Relaxed structures from a DFT study of these cases:
- an O vacancy with 2 N in place of 2 O beside it near the interface of amorphous SiO2 on amorphous InGaZnO4 (model 2)
- an O vacancy near the interface of amorphous SiO2 on amorphous InGaZnO4 (model 2)

They can include metastable forms and reference structures, such as a clean host or a free molecule. Learned potentials proposed many of the starting structures, and made any amorphous part.

A periodic cell (Ga20In20N2O147Si35Zn20), relaxed in r2SCAN:
244
Lattice="11 0 0 0 11 0 0 0 26.7144" pbc="T T T"
In 8.369 5.792 0.105
In 10.984 9.03 0.072
O 3.472 9.094 0.065
Zn 9.005 1.157 0.235
O 6.962 1.452 0.172
O 7.214 3.958 0.572
Zn 10.695 3.525 0.67
O 6.642 6.912 0.72
O 6.776 9.482 0.911
Zn 5.875 0.169 0.983
O 9.731 10.542 0.991
Ga 2.53 10.524 1.098
Zn 2.674 7.584 1.225
O 9.725 7.804 1.301
O 3.95 6.263 1.704
O 4.216 0.021 1.805
O 9.503 2.386 1.787
Zn 2.325 2.563 1.762
O 1.456 9.168 1.822
O 0.984 4.065 2.086
O 9.059 5.333 2.097
O 1.614 0.847 2.158
In 8.48 9.234 2.262
Zn 10.708 6.544 2.352
Zn 10.542 0.741 2.457
In 7.899 3.437 2.612
In 5.724 6.658 2.602
O 3.537 3.337 2.976
O 1.481 6.833 2.955
In 2.843 5.258 3.208
O 6.601 2.013 3.411
O 7.472 7.643 3.463
Ga 4.564 10.261 3.484
O 8.94 10.826 3.538
O 6.76 5.073 3.674
Ga 1.635 8.582 3.651
O 3.541 8.752 3.721
Ga 8.502 5.985 3.85
O 6.366 10.197 3.766
In 0.107 3.613 3.93
Zn 4.807 2.402 4.027
Zn 1.918 0.793 4.235
O 0.176 1.617 4.266
Ga 7.37 0.659 4.441
O 9.151 4.066 4.415
O 4.456 6.262 4.427
O 10.086 6.722 4.433
O 3.853 0.629 4.503
O 0.918 10.005 4.636
O 1.634 4.66 5.102
Zn 6.888 8.687 5.124
Zn 10.072 0.073 5.169
Ga 5.752 5.176 5.361
Ga 3.737 7.722 5.471
O 1.812 7.792 5.558
O 8.616 1.334 5.671
O 4.611 3.643 5.651
O 5.041 9.026 5.971
In 0.288 6.353 6.121
O 8.342 9.578 6.058
Ga 2.796 3.622 6.216
O 6.68 6.717 6.167
O 6.167 0.963 6.302
O 2.445 1.789 6.372
In 9.023 3.235 6.43
In 4.264 0.095 6.545
O 7.073 4.231 6.461
Ga 1.097 9.49 6.49
O 0 10.992 6.945
O 4.019 6.673 7.03
O 0.009 3.127 7.087
O 9.603 5.343 7.138
Zn 6.017 2.731 7.151
O 2.693 9.857 7.317
Zn 7.876 0.447 7.354
Ga 0.873 1.538 7.379
Ga 7.796 5.773 7.358
Zn 5.591 7.776 7.516
O 10.864 8.332 7.465
Ga 9.045 8.876 7.557
O 2.85 4.111 7.982
O 1.127 6.111 8.145
O 8.265 2.244 8.233
O 8.138 7.449 8.316
Ga 3.048 5.963 8.406
Zn 0.002 4.502 8.546
O 4.318 0.677 8.602
O 8.401 10.132 8.788
O 5.504 3.157 8.935
Zn 3.225 2.468 8.991
O 5.488 8.88 9.012
O 1.381 1.66 9.154
O 7.552 5.107 9.201
Ga 0.721 7.793 9.222
In 3.561 9.684 9.227
O 2.607 7.694 9.574
O 4.382 5.888 9.747
Ga 8.717 6.447 9.795
Ga 8.716 2.731 9.935
Ga 5.778 4.674 9.934
O 0.587 9.565 10.041
Zn 9.871 10.428 10.012
In 5.536 1.386 10.213
O 10.376 7.047 10.249
N 10.319 3.838 10.291
In 6.946 9.023 10.456
Ga 0.356 2.194 10.59
O 9.725 1.223 10.724
O 3.894 2.508 10.816
O 7.32 2.386 11.131
O 3.556 10.546 11.113
Ga 3.682 6.979 11.198
O 7.924 7.222 11.246
O 6.268 10.801 11.319
O 8.749 9.742 11.591
O 5.98 4.873 11.725
In 1.592 10.32 11.729
O 5.32 7.898 11.845
Zn 10.45 4.836 11.936
N 1.343 1.61 12.111
O 2.815 5.621 12.22
In 7.984 0.649 12.287
O 2.686 8.26 12.319
Ga 3.04 2.431 12.376
In 9.683 8.056 12.382
In 6.739 6.458 12.824
In 4.365 9.569 12.837
Zn 6.345 3.359 12.852
O 10.743 6.38 12.937
Zn 1.546 6.89 13.128
O 0.25 9.361 13.223
O 4.309 3.245 13.394
O 6.534 1.606 13.643
O 10.106 3.621 13.654
O 7.752 4.755 13.756
O 2.504 10.511 13.828
O 9.397 0.775 13.88
In 0.302 1.956 13.902
O 8.2 7.606 13.937
In 3.653 5.062 14.037
O 5.584 10.296 14.288
O 5.307 6.365 14.4
Si 1.204 9.841 14.475
O 2.064 2.804 14.658
Si 8.936 4.162 14.675
Si 5.762 0.793 14.84
O 2.287 6.324 15.062
O 0.323 0.018 15.249
Si 9.658 10.971 15.271
O 4.331 1.397 15.355
O 8.937 9.563 15.374
O 8.234 2.978 15.533
Si 8.153 8.15 15.456
O 1.393 8.7 15.583
Si 3.216 2.478 15.748
O 3.996 8.215 15.733
O 9.689 5.058 15.823
Si 5.303 7.26 15.767
O 6.6 8.179 15.921
Si 2.504 7.613 16.023
O 3.96 3.96 16.076
O 6.722 0.914 16.171
O 9.303 0.841 16.564
Si 8.002 1.801 16.599
O 8.876 7.327 16.633
O 5.137 6.171 16.963
O 2.478 2.04 17.104
Si 9.316 5.875 17.171
Si 4.669 4.682 17.377
O 2.397 7.42 17.615
O 5.91 3.807 17.869
O 8.149 5.102 17.988
O 7.998 2.404 18.093
O 10.508 6.123 18.234
O 0.508 0.76 18.31
Si 1.793 1.762 18.515
Si 7.372 3.811 18.57
O 3.625 4.731 18.589
O 1.274 3.132 19.202
Si 2.517 7.843 19.173
O 9.839 9.714 19.302
O 2.957 9.377 19.413
O 2.889 1.021 19.463
Si 10.772 0.038 19.561
Si 10.825 6.494 19.786
O 1.098 7.482 19.84
O 3.615 6.955 19.937
Si 3.769 5.364 20.084
O 7.339 3.829 20.179
Si 2.583 10.673 20.318
O 9.848 1.107 20.369
O 9.668 7.378 20.518
Si 1.217 3.906 20.625
O 0.093 5.082 20.557
O 0.992 10.613 20.556
O 5.214 5.177 20.714
Si 9.281 8.946 20.663
O 2.628 4.638 20.956
O 7.691 9.018 21.014
Si 6.442 4.409 21.399
O 3.295 10.774 21.747
Si 9.369 0.564 21.826
O 0.992 2.771 21.758
O 7.749 0.511 21.931
O 9.841 9.961 21.862
O 5.818 3.2 22.272
O 7.274 5.442 22.291
O 5.619 9.859 22.3
Si 7.21 9.99 22.25
Si 4.362 10.635 22.94
O 10.022 1.499 22.963
Si 0.455 2.238 23.18
O 9.574 4.97 23.426
O 8.764 7.383 23.381
O 4.894 1.057 23.494
Si 8.211 5.856 23.542
Si 5.289 2.608 23.66
O 7.815 9.716 23.736
O 1.369 1.205 24.049
O 3.924 3.337 24.21
O 0.466 3.483 24.192
O 3.73 9.817 24.176
O 0.904 6.001 24.306
Si 8.84 8.641 24.4
Si 10.746 4.878 24.511
O 6.446 2.846 24.781
O 3.214 7.299 24.815
O 10.284 9.132 24.848
O 7.512 5.624 24.95
Si 3.948 8.672 25.298
Si 2.031 6.358 25.411
O 5.551 8.42 25.42
Si 1.172 1.273 25.674
Si 3.437 3.509 25.742
O 8.123 8.166 25.805
O 2.717 4.939 25.94
O 10.205 4.886 26.062
O 10.758 1.858 26.198
O 2.357 2.35 26.28
O 1.481 10.811 26.281
Si 6.349 2.917 26.404
Si 6.687 8.267 26.538
O 1.293 7.148 26.613
O 4.738 3.174 26.694

A periodic cell (Ga20In20N2O147Si35Zn20, charge +1, net moment 1 μB), relaxed in r2SCAN:
244
Lattice="11 0 0 0 11 0 0 0 26.7144" pbc="T T T"
In 0.019 8.972 0.026
O 6.997 1.424 0.126
In 8.428 5.776 0.096
Zn 9.039 1.095 0.204
O 3.546 9.001 0.153
O 7.264 3.928 0.542
Zn 10.732 3.463 0.634
O 6.718 6.882 0.728
Zn 5.895 0.141 0.931
O 6.802 9.453 0.888
O 9.762 10.47 0.947
Ga 2.562 10.462 1.088
Zn 2.7 7.505 1.24
O 9.757 7.709 1.246
Zn 2.384 2.497 1.7
O 3.979 6.165 1.682
O 4.245 0.008 1.785
O 9.548 2.323 1.782
O 1.455 9.124 1.812
O 1.638 0.794 2.144
O 1.029 4.005 2.053
O 9.095 5.263 2.098
In 8.517 9.141 2.199
Zn 10.747 6.464 2.316
Zn 10.588 0.656 2.409
In 7.924 3.383 2.563
In 5.752 6.567 2.571
O 1.515 6.763 2.937
O 3.557 3.245 2.967
In 2.87 5.168 3.183
O 6.638 1.944 3.369
O 7.497 7.568 3.427
Ga 4.585 10.207 3.445
O 8.995 10.724 3.48
Ga 1.65 8.522 3.622
O 6.79 4.992 3.666
O 3.556 8.699 3.69
O 6.387 10.127 3.733
Ga 8.524 5.923 3.826
In 0.121 3.511 3.855
Zn 4.844 2.323 4.019
Zn 1.948 0.732 4.198
Ga 7.447 0.566 4.307
O 0.194 1.531 4.278
O 9.18 3.974 4.397
O 4.482 6.19 4.399
O 10.109 6.646 4.414
O 3.876 0.556 4.49
O 0.927 9.931 4.632
O 1.635 4.561 5.097
Zn 6.882 8.608 5.055
Zn 10.115 10.961 5.141
Ga 5.759 5.076 5.34
Ga 3.759 7.652 5.425
O 1.835 7.708 5.525
O 8.616 1.182 5.626
O 4.62 3.572 5.612
O 5.069 8.941 5.941
O 8.386 9.409 5.979
In 0.341 6.234 6.055
O 6.717 6.611 6.139
Ga 2.838 3.544 6.196
In 9.042 3.1 6.346
O 6.156 0.864 6.366
O 2.478 1.711 6.355
In 4.257 0.044 6.54
O 7.069 4.12 6.477
Ga 1.106 9.375 6.464
O 4.041 6.586 6.988
O 0.019 10.876 6.978
O 10.99 2.985 7.104
O 9.64 5.239 7.116
Zn 7.856 0.261 7.271
Ga 0.919 1.429 7.346
Zn 6.165 2.571 7.301
Ga 7.836 5.644 7.295
O 2.715 9.738 7.27
O 10.873 8.19 7.427
Zn 5.613 7.684 7.455
Ga 9.036 8.654 7.463
O 2.913 4.037 7.978
O 8.179 2.154 8.122
O 1.185 6.005 8.106
O 8.123 7.263 8.336
Ga 3.137 5.875 8.392
Zn 0.05 4.406 8.481
O 4.25 0.583 8.634
O 8.417 9.947 8.671
Zn 3.266 2.434 9.03
O 5.465 8.729 8.997
O 1.456 1.581 9.12
O 5.492 2.965 9.062
O 7.666 4.833 9.247
Ga 0.776 7.617 9.165
In 3.54 9.566 9.177
O 2.687 7.504 9.588
O 4.559 5.81 9.706
Zn 10.066 10.25 9.65
Ga 8.681 2.751 9.765
Ga 8.787 6.245 9.777
Ga 5.878 4.539 9.902
O 0.776 9.421 9.898
N 10.325 3.748 10.225
O 10.404 6.94 10.21
O 9.726 1.054 10.315
In 7.032 8.85 10.31
In 5.306 1.171 10.389
Ga 0.308 2.087 10.444
O 3.755 2.441 10.983
O 7.475 2.301 11.136
O 3.628 10.46 11.072
Ga 3.835 6.953 11.166
O 7.878 6.981 11.193
O 6.443 10.676 11.172
O 8.954 9.485 11.31
In 1.623 10.19 11.673
In 8.281 0.417 11.818
O 5.874 4.569 11.792
Zn 10.509 4.671 11.914
O 5.404 7.89 11.885
N 0.937 1.256 12.018
Ga 4.139 3.632 12.272
O 3.393 5.502 12.262
In 9.654 7.834 12.315
O 2.782 8.181 12.279
Zn 7.14 3.287 12.776
In 6.661 6.349 12.819
O 10.866 6.256 12.851
In 4.374 9.576 12.869
Zn 1.435 7.209 13.208
O 0.323 9.044 13.268
O 8.213 4.797 13.411
O 5.511 2.527 13.485
O 2.84 3.435 13.597
O 8.746 0.829 13.718
O 10.447 3.564 13.652
O 2.388 10.528 13.735
In 1.095 2.231 13.878
O 8.151 7.525 13.858
O 5.462 10.872 13.956
In 3.313 5.273 14.38
Si 1.061 9.954 14.441
O 5.261 6.298 14.454
Si 5.346 1.328 14.617
Si 9.27 4.235 14.565
O 0.035 0.173 14.814
Si 9.384 0.09 14.98
O 2.043 6.701 15.139
O 8.949 9.554 15.165
Si 8.13 8.186 15.34
O 3.921 1.567 15.357
O 8.331 3.19 15.362
O 3.985 8.365 15.535
O 9.858 5.21 15.731
Si 5.264 7.361 15.708
O 6.552 8.305 15.735
O 6.461 1.489 15.802
O 1.499 2.688 15.786
O 1.397 9.128 15.784
Si 2.479 7.972 16.083
Si 3.029 2.59 16.206
O 3.784 4.147 16.218
O 9 0.851 16.338
Si 7.876 2.008 16.364
O 8.788 7.367 16.552
O 5.013 6.398 16.984
Si 9.378 5.965 17.096
Si 4.592 4.905 17.466
O 3.067 2.138 17.737
O 2.573 7.717 17.652
O 5.883 4.063 17.824
O 7.872 2.51 17.897
O 8.247 5.134 17.895
O 10.543 6.292 18.166
O 0.687 0.915 18.46
Si 7.357 3.92 18.481
O 3.603 4.97 18.711
Si 1.946 1.909 18.861
Si 2.572 8.05 19.245
O 1.324 3.321 19.327
O 9.842 9.881 19.273
O 2.972 9.586 19.513
Si 10.81 0.162 19.612
Si 10.837 6.657 19.732
O 1.118 7.633 19.783
O 2.838 1.214 20.025
O 7.301 3.913 20.087
O 3.638 7.163 20.059
Si 3.768 5.567 20.22
O 9.862 1.225 20.408
O 9.659 7.526 20.433
O 0.084 5.273 20.552
Si 9.258 9.083 20.609
Si 2.524 10.731 20.58
Si 1.211 4.115 20.73
O 0.925 10.624 20.673
O 5.225 5.313 20.798
O 7.666 9.134 20.959
O 2.61 4.865 21.091
Si 6.463 4.463 21.37
O 0.945 2.971 21.843
Si 9.354 0.656 21.851
O 9.791 10.046 21.857
O 7.734 0.593 21.976
O 3.17 10.592 22.022
O 5.844 3.239 22.226
Si 7.212 10.051 22.25
O 7.366 5.43 22.261
O 5.621 9.896 22.334
O 10.026 1.563 23
Si 4.388 10.637 23.056
Si 0.46 2.297 23.222
O 9.636 4.964 23.44
O 8.806 7.385 23.352
O 4.903 1.107 23.463
Si 8.271 5.855 23.529
Si 5.324 2.648 23.619
O 7.828 9.716 23.72
O 1.393 1.219 24.023
O 3.965 3.38 24.184
O 0.499 3.475 24.313
O 0.943 6.002 24.294
Si 8.87 8.647 24.368
O 3.871 9.903 24.39
Si 10.789 4.889 24.542
O 6.488 2.859 24.741
O 3.23 7.324 24.796
O 10.317 9.14 24.811
O 7.57 5.625 24.937
Si 2.074 6.353 25.394
O 5.592 8.303 25.427
Si 4.008 8.634 25.366
Si 1.232 1.238 25.653
Si 3.48 3.51 25.719
O 8.172 8.167 25.785
O 2.76 4.94 25.931
O 10.258 4.899 26.097
O 10.814 1.787 26.216
O 1.566 10.772 26.246
O 2.409 2.333 26.259
Si 6.392 2.899 26.363
Si 6.742 8.225 26.526
O 1.329 7.127 26.603
O 4.783 3.159 26.665

A periodic cell (Ga20In20N2O147Si35Zn20, charge +2), relaxed in r2SCAN:
244
Lattice="11 0 0 0 11 0 0 0 26.7144" pbc="T T T"
O 7.002 1.414 0.137
In 8.392 5.729 0.055
In 0.041 8.994 0.058
Zn 9.039 1.126 0.204
O 3.56 9.009 0.165
O 7.255 3.91 0.539
Zn 10.735 3.484 0.623
O 6.72 6.865 0.735
Zn 5.896 0.117 0.901
O 6.82 9.441 0.901
O 9.776 10.521 1.012
Ga 2.584 10.48 1.096
Zn 2.704 7.52 1.238
O 9.791 7.791 1.312
Zn 2.368 2.515 1.679
O 3.977 6.173 1.676
O 4.263 0.02 1.793
O 9.553 2.347 1.784
O 1.481 9.145 1.82
O 1.026 4.023 2.048
O 9.094 5.291 2.071
O 1.656 0.808 2.176
In 8.5 9.157 2.246
Zn 10.75 6.478 2.312
Zn 10.589 0.691 2.446
In 7.916 3.39 2.562
In 5.75 6.571 2.572
O 1.528 6.79 2.918
O 3.534 3.246 2.963
In 2.865 5.181 3.176
O 6.64 1.967 3.405
O 7.495 7.575 3.432
Ga 4.61 10.216 3.448
O 9.007 10.773 3.497
Ga 1.671 8.539 3.628
O 6.791 5.002 3.662
O 3.579 8.712 3.702
Ga 8.525 5.934 3.809
O 6.415 10.136 3.756
In 0.115 3.531 3.851
Zn 4.835 2.34 4.006
O 0.167 1.532 4.238
Zn 1.96 0.771 4.261
Ga 7.401 0.602 4.391
O 9.167 3.984 4.379
O 4.482 6.2 4.395
O 10.124 6.635 4.393
O 3.908 0.559 4.505
O 0.93 9.946 4.626
O 1.627 4.593 5.064
Zn 6.907 8.596 5.08
Zn 10.075 10.889 5.162
Ga 5.756 5.088 5.342
Ga 3.781 7.661 5.433
O 1.855 7.724 5.521
O 4.613 3.583 5.589
O 8.645 1.186 5.659
O 8.479 9.389 5.91
O 5.095 8.955 5.961
Ga 2.827 3.565 6.146
In 0.338 6.262 6.058
O 6.714 6.634 6.13
O 2.422 1.733 6.26
In 9.03 3.148 6.337
O 6.207 0.89 6.357
In 4.314 0.027 6.542
O 7.049 4.14 6.495
Ga 1.13 9.39 6.46
O 0.015 10.894 6.925
O 4.067 6.594 6.992
O 10.985 3.032 7.052
O 9.628 5.269 7.101
Ga 0.883 1.462 7.296
Ga 7.826 5.678 7.301
O 2.73 9.778 7.262
Zn 7.9 0.342 7.35
Zn 6.172 2.59 7.36
O 10.896 8.213 7.414
Zn 5.621 7.704 7.49
Ga 9.059 8.687 7.457
O 2.911 4.042 7.924
O 8.187 2.216 8.13
O 1.188 6.023 8.105
O 8.115 7.307 8.312
Ga 3.128 5.878 8.373
Zn 0.039 4.432 8.472
O 4.273 0.627 8.625
O 8.443 9.987 8.64
Zn 3.247 2.412 8.924
O 5.445 8.748 9.031
O 1.428 1.578 9.054
O 5.492 2.972 9.119
Ga 0.78 7.659 9.161
In 3.527 9.635 9.192
O 7.642 4.897 9.251
O 2.695 7.562 9.54
O 4.493 5.774 9.739
Zn 10.035 10.243 9.724
Ga 8.696 2.789 9.791
Ga 8.767 6.317 9.778
Ga 5.887 4.561 9.929
O 0.782 9.466 9.889
N 10.345 3.769 10.207
O 10.385 7.011 10.186
O 9.715 1.076 10.317
Ga 0.325 2.101 10.421
In 6.959 8.883 10.409
In 5.201 1.23 10.538
O 3.584 2.549 10.881
O 7.489 2.392 11.138
Ga 3.802 7.047 11.12
O 3.657 10.546 11.094
O 7.854 7.002 11.209
O 6.425 10.747 11.199
O 8.899 9.52 11.325
In 1.618 10.248 11.677
In 8.251 0.495 11.848
O 5.728 4.576 11.834
Zn 10.487 4.673 11.917
O 5.381 7.894 11.883
N 0.958 1.291 11.971
Ga 3.869 3.917 12.003
O 3.166 5.667 12.23
O 2.751 8.278 12.22
In 9.65 7.881 12.345
Zn 7.038 3.275 12.844
O 10.851 6.277 12.812
In 6.663 6.353 12.844
In 4.33 9.578 12.926
Zn 1.476 7.159 13.132
O 0.324 9.056 13.243
O 5.68 2.101 13.357
O 8.162 4.774 13.411
O 2.93 3.457 13.513
O 10.433 3.565 13.639
O 8.766 0.819 13.741
O 2.384 10.545 13.741
In 1.124 2.233 13.816
O 8.148 7.531 13.868
O 5.495 10.596 14.179
In 3.333 5.227 14.433
O 5.239 6.283 14.441
Si 1.06 9.94 14.435
Si 5.442 1.139 14.647
Si 9.24 4.207 14.56
O 0.054 0.163 14.82
Si 9.409 0.083 14.998
O 2.045 6.674 15.096
O 8.942 9.555 15.18
O 4.001 1.522 15.317
O 8.299 3.158 15.35
Si 8.137 8.18 15.361
O 3.979 8.324 15.551
O 1.585 2.684 15.698
O 9.832 5.179 15.723
Si 5.26 7.328 15.724
O 6.564 8.24 15.777
O 1.395 9.091 15.761
O 6.507 1.384 15.867
Si 2.466 7.931 16.072
Si 3.092 2.512 16.177
O 3.836 4.075 16.217
O 9.068 0.856 16.359
Si 7.908 1.975 16.388
O 8.839 7.368 16.549
O 5.01 6.337 16.976
Si 9.379 5.948 17.093
Si 4.609 4.847 17.477
O 2.541 7.662 17.639
O 3.056 2.05 17.702
O 7.924 2.507 17.91
O 5.894 4.008 17.858
O 8.221 5.144 17.882
O 10.543 6.243 18.172
O 0.679 0.87 18.458
Si 7.381 3.906 18.491
O 3.599 4.915 18.701
Si 1.948 1.855 18.846
Si 2.56 8.006 19.231
O 1.342 3.275 19.312
O 9.834 9.839 19.291
O 2.964 9.541 19.498
Si 10.807 0.12 19.615
Si 10.835 6.614 19.737
O 1.112 7.595 19.788
O 2.841 1.166 20.012
O 3.634 7.12 20.035
O 7.342 3.907 20.098
Si 3.77 5.528 20.203
O 9.865 1.185 20.417
O 0.092 5.227 20.549
O 9.66 7.481 20.451
Si 9.261 9.04 20.629
Si 2.523 10.684 20.569
Si 1.224 4.072 20.714
O 0.925 10.583 20.674
O 5.235 5.288 20.77
O 7.67 9.09 20.991
O 2.621 4.822 21.084
Si 6.483 4.47 21.359
O 0.956 2.933 21.834
Si 9.362 0.621 21.861
O 9.793 10.008 21.879
O 7.742 0.561 21.996
O 3.168 10.544 22.016
O 5.874 3.257 22.239
O 7.374 5.471 22.232
Si 7.215 10.023 22.267
O 5.624 9.877 22.354
O 10.034 1.535 23.008
Si 4.384 10.629 23.048
Si 0.464 2.278 23.215
O 4.882 1.113 23.426
O 9.632 4.948 23.429
O 8.861 7.378 23.386
Si 8.279 5.857 23.506
Si 5.322 2.644 23.607
O 7.816 9.689 23.75
O 1.399 1.21 24.034
O 3.97 3.382 24.187
O 0.501 3.466 24.302
O 0.942 6.003 24.299
Si 8.877 8.645 24.393
O 3.881 9.919 24.407
Si 10.791 4.881 24.525
O 6.48 2.828 24.745
O 3.231 7.332 24.812
O 7.544 5.612 24.9
O 10.303 9.191 24.864
Si 2.072 6.357 25.398
O 5.602 8.307 25.444
Si 4.019 8.642 25.37
Si 1.229 1.243 25.656
Si 3.48 3.514 25.716
O 8.192 8.129 25.809
O 2.759 4.943 25.937
O 10.248 4.9 26.081
O 10.813 1.793 26.226
O 2.402 2.341 26.268
O 1.562 10.783 26.274
Si 6.38 2.88 26.36
Si 6.755 8.21 26.537
O 1.326 7.135 26.611
O 4.776 3.152 26.672

A periodic cell (Ga20In20N2O147Si35Zn20, charge +3, net moment 1 μB), relaxed in r2SCAN:
244
Lattice="11 0 0 0 11 0 0 0 26.7144" pbc="T T T"
O 1.417 7.082 0
Zn 9.046 1.038 0.146
O 7.016 1.294 0.08
In 0.146 8.961 0.057
O 3.633 9.016 0.191
O 7.239 3.805 0.483
Zn 10.684 3.412 0.63
O 6.766 6.798 0.717
Zn 5.952 0.006 0.921
O 6.952 9.367 0.939
O 9.866 10.488 1.014
Ga 2.652 10.558 1.107
Zn 2.806 7.612 1.321
O 10.034 7.768 1.416
O 9.5 2.253 1.708
Zn 2.265 2.632 1.723
O 4.073 6.25 1.701
O 4.328 0.015 1.835
O 1.597 9.188 1.834
O 9.074 5.231 1.949
Zn 10.986 6.189 2.002
O 0.902 4.159 2.091
O 1.678 0.856 2.175
In 8.666 9.072 2.246
Zn 10.638 0.759 2.461
In 7.928 3.371 2.502
In 5.88 6.608 2.597
O 1.679 6.855 2.856
O 3.516 3.288 2.977
O 6.641 1.937 3.315
In 3.005 5.25 3.258
O 9.116 10.768 3.446
O 7.676 7.535 3.468
Ga 4.669 10.251 3.519
O 6.84 5.016 3.663
Ga 8.676 5.86 3.711
Ga 1.71 8.597 3.654
O 3.626 8.751 3.721
O 6.487 10.118 3.779
Zn 4.861 2.356 3.963
In 0.154 3.735 4.061
Ga 7.526 0.598 4.2
O 0.206 1.666 4.192
O 10.444 6.171 4.232
Zn 1.979 0.842 4.28
O 9.087 3.895 4.329
O 4.601 6.272 4.416
O 3.951 0.606 4.545
O 0.953 10.012 4.614
O 1.825 4.697 5.094
Zn 7.008 8.588 5.128
Zn 10.009 10.788 5.219
Ga 5.878 5.157 5.359
Ga 3.839 7.737 5.434
O 1.888 7.789 5.495
O 8.554 1.128 5.641
O 4.737 3.604 5.583
O 8.73 9.184 5.804
O 5.165 9.027 5.953
Ga 2.941 3.598 6.142
In 0.412 6.332 6.099
O 6.741 6.706 6.237
O 2.433 1.802 6.273
In 8.937 3.139 6.305
Ga 1.172 9.48 6.461
In 4.341 0.092 6.615
O 6.135 1.058 6.638
O 7.077 4.204 6.593
O 0 3.218 6.762
O 0.043 10.973 6.89
O 9.639 5.446 7.05
O 4.059 6.674 6.985
Ga 0.792 1.612 7.178
O 2.78 9.839 7.25
Zn 5.882 2.82 7.358
Ga 7.85 5.779 7.433
O 10.987 8.257 7.418
Zn 7.828 0.55 7.468
Zn 5.574 7.798 7.539
Ga 9.121 8.745 7.502
O 3.219 4.03 7.909
O 1.233 5.967 8.112
O 8.607 2.218 8.213
Ga 3.141 5.895 8.34
Zn 10.861 4.479 8.399
O 8.141 7.466 8.483
O 8.577 10.164 8.565
O 4.186 0.792 8.75
Zn 3.036 2.375 8.948
O 1.194 1.782 8.98
O 5.388 8.933 9.018
Ga 0.834 7.699 9.145
O 7.756 5.014 9.226
In 3.413 9.778 9.25
O 6.121 2.936 9.339
O 2.714 7.652 9.503
Ga 8.138 3.165 9.717
O 4.42 5.839 9.737
Zn 10.104 10.318 9.722
O 0.915 9.564 9.762
Ga 8.881 6.329 9.901
N 10.058 3.903 10.12
Ga 5.333 4.356 10.237
O 10.492 7.082 10.198
In 6.988 8.815 10.325
Ga 0.108 2.272 10.397
O 3.878 3.111 10.633
In 5.164 1.298 10.747
O 10.497 0.672 11.111
Ga 3.742 7.122 11.079
O 3.474 10.822 11.146
O 8.87 9.469 11.175
O 7.793 2.27 11.339
O 7.953 6.984 11.344
O 6.339 10.641 11.292
N 1.059 3.234 11.698
O 5.387 7.843 11.748
In 1.435 10.285 11.663
Ga 2.758 4.004 11.791
O 5.925 4.669 11.913
In 8.348 0.374 11.954
Zn 10.611 4.628 11.989
O 2.924 5.838 12.17
O 2.746 8.51 12.211
In 9.538 7.972 12.504
In 4.621 9.636 12.577
O 10.837 6.363 12.757
Zn 6.844 3.201 12.859
In 6.714 6.269 12.931
O 5.444 1.865 12.954
Zn 1.48 7.273 13.081
O 0.191 9.217 13.214
O 1.485 0.392 13.493
O 10.146 3.476 13.617
O 2.947 3.582 13.553
In 1.016 2.494 13.794
O 8.307 10.693 13.84
O 7.786 4.52 13.94
O 8.155 7.362 14.04
O 5.138 10.575 14.23
Si 5.144 1.163 14.424
In 3.399 5.349 14.401
O 5.181 6.472 14.419
Si 0.692 10.272 14.408
Si 9.095 3.957 14.764
O 2.08 6.881 14.964
O 3.739 1.609 15.105
O 10.54 0.099 15.157
Si 9.006 10.545 15.269
O 6.248 1.727 15.477
O 1.579 9.449 15.451
O 8.64 2.668 15.619
Si 8.085 7.806 15.62
O 3.99 8.519 15.626
O 1.463 2.882 15.715
O 9.164 8.99 15.713
O 9.854 4.957 15.807
Si 5.179 7.451 15.762
Si 2.437 8.174 15.932
O 6.548 8.254 15.882
Si 2.978 2.601 16.113
O 3.845 4.092 16.187
Si 7.58 1.722 16.388
O 8.212 0.249 16.464
O 8.345 6.724 16.769
O 4.743 6.423 16.935
Si 9.401 5.588 17.241
Si 4.712 4.868 17.385
O 6.22 4.375 17.458
O 2.243 7.884 17.489
O 3.016 1.999 17.591
O 7.383 2.177 17.923
O 8.697 4.48 18.171
O 10.537 6.266 18.166
O 0.672 0.859 18.453
Si 7.321 3.699 18.453
Si 1.969 1.828 18.797
O 3.967 4.63 18.772
Si 2.499 8.012 19.089
O 1.395 3.259 19.278
O 9.867 9.819 19.317
O 2.966 9.505 19.471
Si 10.826 0.113 19.628
O 3.644 7.032 19.642
Si 10.846 6.592 19.74
O 1.137 7.553 19.803
O 2.888 1.13 19.941
O 6.955 3.785 20.006
Si 3.843 5.519 20.136
O 9.872 1.168 20.432
O 0.091 5.187 20.529
O 9.688 7.463 20.48
Si 2.558 10.661 20.53
Si 1.26 4.068 20.671
Si 9.3 9.024 20.656
O 0.96 10.602 20.683
O 2.634 4.878 20.985
O 5.205 5.496 20.974
O 7.713 9.081 21.038
Si 6.394 4.481 21.353
O 1.043 2.94 21.825
Si 9.41 0.606 21.89
O 9.843 9.993 21.908
O 3.221 10.496 21.97
O 7.795 0.543 22.084
O 7.531 5.332 22.102
O 5.768 3.302 22.263
Si 7.27 10 22.323
O 5.681 9.85 22.423
O 10.114 1.535 23.009
Si 4.398 10.588 23.039
Si 0.548 2.272 23.199
O 4.835 1.09 23.414
O 9.735 4.927 23.424
Si 8.347 5.782 23.414
O 8.899 7.322 23.354
Si 5.267 2.619 23.604
O 7.88 9.632 23.803
O 1.463 1.189 24.036
O 3.928 3.342 24.229
O 0.596 3.447 24.31
O 1.024 5.985 24.385
Si 8.94 8.56 24.391
O 3.885 9.859 24.395
Si 10.871 4.853 24.538
O 6.451 2.757 24.723
O 7.534 5.524 24.767
O 3.324 7.271 24.912
O 10.368 9.104 24.878
Si 4.09 8.62 25.389
Si 2.157 6.305 25.488
O 5.686 8.344 25.476
Si 1.244 1.217 25.649
Si 3.485 3.449 25.766
O 8.281 8.005 25.821
O 2.819 4.895 26.049
O 10.278 4.859 26.081
O 10.809 1.74 26.191
O 2.37 2.323 26.324
Si 6.368 2.751 26.33
O 1.608 10.762 26.285
Si 6.846 8.161 26.548
In 8.332 5.575 26.639
O 4.778 3.018 26.695
